Relaxed structures: Im-3m Li(100) on Fm-3m TbAs(100)

13 cells of Li(100) on 9 of TbAs(100), with [032] along [011]; the film is strained by −1.4% and −1.4% in the plane and +2.7% along its normal. The learned potential PET-MAD placed the film on the substrate, for up to three pairs of terminations. DFT then relaxed up to 6 Å on each side of the interface, with the rest of the substrate held and the rest of the film rigid, and the same atoms of each slab alone.

The interface (As36Li91Tb36), relaxed in r2SCAN+rVV10:
163
Lattice="12.3546 0 0 0 12.3546 0 0 0 34.56" pbc="T T F"
As -0.001 0.005 6.576
As 4.117 0.005 6.576
As 8.236 0.005 6.576
As -0.001 4.123 6.576
As 4.117 4.123 6.576
As 8.236 4.123 6.576
As -0.001 8.241 6.576
As 4.117 8.241 6.576
As 8.236 8.241 6.576
Tb 2.056 2.065 6.716
Tb 6.174 2.065 6.716
Tb 10.293 2.065 6.716
Tb 2.056 6.183 6.716
Tb 6.174 6.183 6.716
Tb 10.293 6.183 6.716
Tb 2.056 10.301 6.716
Tb 6.174 10.301 6.716
Tb 10.293 10.301 6.716
Tb 0 0.003 9.509
Tb 4.118 0.003 9.509
Tb 8.236 0.003 9.509
As 2.056 2.062 9.538
As 6.175 2.062 9.538
As 10.293 2.062 9.538
Tb 0 4.122 9.509
Tb 4.118 4.122 9.509
Tb 8.236 4.122 9.509
As 2.056 6.181 9.538
As 6.175 6.181 9.538
As 10.293 6.181 9.538
Tb 0 8.24 9.509
Tb 4.118 8.24 9.509
Tb 8.236 8.24 9.509
As 2.056 10.299 9.538
As 6.175 10.299 9.538
As 10.293 10.299 9.538
As 8.241 -0.001 12.434
As 12.337 0.002 12.413
Tb 2.06 2.055 12.382
Tb 6.179 2.053 12.408
Tb 10.3 2.068 12.411
As 4.129 4.12 12.392
As 8.242 4.129 12.384
As 12.35 4.129 12.413
Tb 2.062 6.176 12.4
Tb 6.174 6.18 12.4
Tb 10.301 6.182 12.399
As 4.117 8.241 12.402
As 8.238 8.236 12.415
As 12.347 8.244 12.392
Tb 2.051 10.309 12.41
Tb 6.174 10.297 12.421
Tb 10.291 10.305 12.412
As 4.125 12.347 12.421
Tb 4.086 4.048 15.137
Tb 8.274 4.139 15.113
Tb 0.026 8.243 15.126
Tb 4.088 8.245 15.148
Tb 12.326 0.074 15.178
Tb 0.078 4.108 15.179
Tb 8.208 8.23 15.167
Tb 4.114 12.349 15.194
Tb 8.227 12.352 15.201
As 2.058 2.019 15.298
As 2.078 6.189 15.438
As 6.231 2.093 15.461
As 2.009 10.344 15.515
As 6.155 10.255 15.542
As 10.305 2.12 15.589
As 6.16 6.136 15.664
As 10.315 6.208 15.684
As 10.279 10.294 15.674
Li 0.01 10.38 17.387
Li 8.521 2.016 17.513
Li 6.224 3.998 17.46
Li 10.452 4.278 17.537
Li 10.305 8.354 17.526
Li 2.192 2.59 17.641
Li 3.62 5.898 17.585
Li 8.261 6.128 17.566
Li 0.602 6.43 17.599
Li 5.96 7.904 17.623
Li 7.762 10.322 17.582
Li 5.461 1.326 17.742
Li 2.38 9.043 17.662
Li 11.601 1.756 18.145
Li 2.198 12.099 18.14
Li 5.021 10.548 18.187
Li 10.059 11.467 18.329
Li 7.305 0.481 19.511
Li 4.148 3.114 19.475
Li 1.204 4.493 19.457
Li 8.124 8.253 19.508
Li 8.488 3.827 19.581
Li 10.731 6.386 19.584
Li 0.25 8.817 19.58
Li 5.929 5.681 19.714
Li 3.181 7.508 19.748
Li 12.29 11.781 20.466
Li 4.463 0.252 20.576
Li 9.638 1.172 20.784
Li 1.659 1.929 20.777
Li 11.215 3.825 20.805
Li 5.553 8.323 20.811
Li 2.679 10.121 20.772
Li 7.459 10.646 20.941
Li 6.439 2.959 21.05
Li 10.253 9.145 20.955
Li 3.533 5.087 21.18
Li 8.388 6.077 21.201
Li 0.792 6.781 21.194
Li 6.959 0.782 22.79
Li 11.711 1.733 22.79
Li 4.108 2.683 22.79
Li 8.86 3.633 22.79
Li 1.257 4.584 22.79
Li 6.008 5.534 22.79
Li 10.76 6.484 22.79
Li 3.157 7.435 22.79
Li 7.909 8.385 22.79
Li 0.306 9.335 22.79
Li 5.058 10.286 22.79
Li 9.81 11.236 22.79
Li 2.207 12.187 22.79
Li 4.581 0.309 24.518
Li 9.332 1.26 24.518
Li 1.73 2.21 24.518
Li 6.481 3.16 24.518
Li 11.233 4.111 24.518
Li 3.63 5.061 24.518
Li 8.382 6.011 24.518
Li 0.779 6.962 24.518
Li 5.531 7.912 24.518
Li 10.283 8.863 24.518
Li 2.68 9.813 24.518
Li 7.432 10.763 24.518
Li 12.184 11.713 24.518
Li 6.956 0.788 26.253
Li 11.708 1.739 26.253
Li 4.105 2.689 26.253
Li 8.857 3.639 26.253
Li 1.254 4.59 26.253
Li 6.006 5.54 26.253
Li 10.758 6.49 26.253
Li 3.155 7.441 26.253
Li 7.907 8.391 26.253
Li 0.304 9.342 26.253
Li 5.056 10.292 26.253
Li 9.807 11.242 26.253
Li 2.205 12.193 26.253
Li 4.578 0.315 28.148
Li 9.33 1.265 28.148
Li 1.727 2.216 28.148
Li 6.479 3.166 28.148
Li 11.23 4.116 28.148
Li 3.627 5.067 28.148
Li 8.379 6.017 28.148
Li 0.776 6.968 28.148
Li 5.528 7.918 28.148
Li 10.28 8.868 28.148
Li 2.677 9.819 28.148
Li 7.429 10.769 28.148
Li 12.181 11.719 28.148

The strained slab of Im-3m Li(100) alone (Li91), relaxed in r2SCAN+rVV10:
91
Lattice="12.3546 0 0 0 12.3546 0 0 0 24" pbc="T T F"
Li 4.577 0.317 6.642
Li 9.329 1.267 6.642
Li 1.726 2.217 6.642
Li 6.478 3.168 6.642
Li 11.23 4.118 6.642
Li 3.627 5.068 6.642
Li 8.379 6.019 6.642
Li 0.776 6.969 6.642
Li 5.528 7.919 6.642
Li 10.279 8.87 6.642
Li 2.677 9.82 6.642
Li 7.428 10.771 6.642
Li 12.18 11.721 6.642
Li 6.956 0.79 8.537
Li 11.707 1.74 8.537
Li 4.105 2.691 8.537
Li 8.856 3.641 8.537
Li 1.254 4.591 8.537
Li 6.005 5.542 8.537
Li 10.757 6.492 8.537
Li 3.154 7.442 8.537
Li 7.906 8.393 8.537
Li 0.303 9.343 8.537
Li 5.055 10.293 8.537
Li 9.807 11.244 8.537
Li 2.204 12.194 8.537
Li 4.581 0.311 10.273
Li 9.333 1.262 10.273
Li 1.73 2.212 10.273
Li 6.482 3.163 10.273
Li 11.233 4.113 10.273
Li 3.631 5.063 10.273
Li 8.382 6.013 10.273
Li 0.779 6.964 10.273
Li 5.531 7.914 10.273
Li 10.283 8.865 10.273
Li 2.68 9.815 10.273
Li 7.432 10.765 10.273
Li 12.184 11.716 10.273
Li 6.958 0.784 12
Li 11.71 1.734 12
Li 4.107 2.685 12
Li 8.859 3.635 12
Li 1.256 4.586 12
Li 6.008 5.536 12
Li 10.76 6.486 12
Li 3.157 7.437 12
Li 7.909 8.387 12
Li 0.306 9.337 12
Li 5.058 10.288 12
Li 9.809 11.238 12
Li 2.207 12.188 12
Li 4.58 0.311 13.728
Li 9.332 1.262 13.728
Li 1.729 2.212 13.728
Li 6.481 3.162 13.728
Li 11.233 4.112 13.728
Li 3.63 5.063 13.728
Li 8.382 6.013 13.728
Li 0.779 6.964 13.728
Li 5.531 7.914 13.728
Li 10.282 8.864 13.728
Li 2.679 9.815 13.728
Li 7.431 10.765 13.728
Li 12.183 11.715 13.728
Li 6.956 0.79 15.463
Li 11.708 1.741 15.463
Li 4.105 2.691 15.463
Li 8.856 3.641 15.463
Li 1.254 4.592 15.463
Li 6.005 5.542 15.463
Li 10.757 6.492 15.463
Li 3.154 7.443 15.463
Li 7.906 8.393 15.463
Li 0.303 9.343 15.463
Li 5.055 10.294 15.463
Li 9.807 11.244 15.463
Li 2.204 12.194 15.463
Li 4.577 0.317 17.358
Li 9.329 1.267 17.358
Li 1.726 2.217 17.358
Li 6.478 3.168 17.358
Li 11.23 4.118 17.358
Li 3.627 5.069 17.358
Li 8.379 6.019 17.358
Li 0.776 6.969 17.358
Li 5.528 7.92 17.358
Li 10.28 8.87 17.358
Li 2.677 9.82 17.358
Li 7.428 10.771 17.358
Li 12.18 11.721 17.358
